Relaxed structures: I41/amd HfSiO4(110) on P42/mnm MnF2(101)

2 cells of HfSiO4(110) on 2 of MnF2(101), with [001] along [10-1]; the film is strained by +4.3% and −1.9% in the plane and −1.8% along its normal. The learned potential PET-MAD placed the film on the substrate, for up to three pairs of terminations. DFT then relaxed up to 6 Å on each side of the interface, with the rest of the substrate held and the rest of the film rigid, and the same atoms of each slab alone.

The strained slab of I41/amd HfSiO4(110) alone (16 Hf, 64 O and 16 Si atoms), relaxed in r2SCAN+rVV10:
96
Lattice="0 5.8483 0 -9.6708 0 0 0 0 32" pbc="T T F"
O -4.202 0.07 7.078
O -2.962 2.664 7.08
O -9.038 2.994 7.078
O -7.797 5.588 7.08
Si -3.583 1.367 7.857
Si -8.418 4.291 7.857
Hf -8.419 1.367 8.14
Hf -3.583 4.291 8.14
O -2.589 0.402 8.802
O -4.58 2.332 8.799
O -7.424 3.326 8.802
O -9.415 5.256 8.799
O -6.897 0.964 9.477
O -0.271 1.77 9.475
O -2.061 3.888 9.477
O -5.107 4.694 9.475
Hf -6.001 2.829 10.287
Si -1.166 2.829 10.322
Si -6.001 5.753 10.322
Hf -1.165 5.753 10.287
O -5.123 0.959 11.167
O -2.042 1.775 11.169
O -0.288 3.883 11.167
O -6.877 4.699 11.169
O -9.292 0.312 11.718
O -7.543 2.422 11.72
O -4.457 3.237 11.718
O -2.708 5.346 11.72
Si -8.418 1.367 12.582
Hf -3.584 1.366 12.587
Hf -8.419 4.29 12.587
Si -3.583 4.291 12.582
O -7.572 0.302 13.456
O -9.27 2.432 13.452
O -2.737 3.226 13.456
O -4.434 5.356 13.452
O -2.016 0.971 13.993
O -5.156 1.764 13.989
O -6.851 3.895 13.993
O -0.32 4.688 13.989
Si -6.002 2.83 14.864
Hf -1.165 2.831 14.859
Hf -6.001 5.755 14.859
Si -1.167 5.754 14.864
O -0.295 0.966 15.724
O -6.87 1.769 15.726
O -5.131 3.89 15.724
O -2.034 4.693 15.726
O -4.451 0.306 16.274
O -2.712 2.428 16.277
O -9.286 3.23 16.274
O -7.547 5.352 16.277
Hf -8.419 1.366 17.141
Si -3.583 1.367 17.136
Si -8.418 4.291 17.136
Hf -3.584 4.29 17.141
O -2.737 0.302 18.01
O -4.434 2.432 18.006
O -7.572 3.226 18.01
O -9.27 5.356 18.006
O -6.851 0.971 18.547
O -0.32 1.764 18.543
O -2.016 3.895 18.547
O -5.156 4.688 18.543
Hf -6.001 2.831 19.413
Si -1.167 2.83 19.418
Si -6.002 5.754 19.418
Hf -1.165 5.755 19.413
O -5.129 0.959 20.281
O -2.037 1.776 20.283
O -0.293 3.883 20.281
O -6.872 4.7 20.283
O -9.289 0.312 20.829
O -7.545 2.424 20.831
O -4.454 3.236 20.829
O -2.71 5.348 20.831
Si -8.418 1.368 21.678
Hf -3.584 1.367 21.719
Hf -8.419 4.291 21.719
Si -3.583 4.292 21.678
O -7.522 0.313 22.528
O -9.317 2.422 22.526
O -2.687 3.237 22.528
O -4.482 5.346 22.526
O -2.166 0.864 23.202
O -5.008 1.871 23.196
O -7.001 3.789 23.202
O -0.173 4.795 23.196
Hf -1.166 2.829 23.854
Hf -6.002 5.753 23.854
Si -6.002 2.829 24.15
Si -1.166 5.754 24.15
O -0.563 1.207 24.935
O -6.599 1.527 24.939
O -5.398 4.131 24.935
O -1.764 4.451 24.939
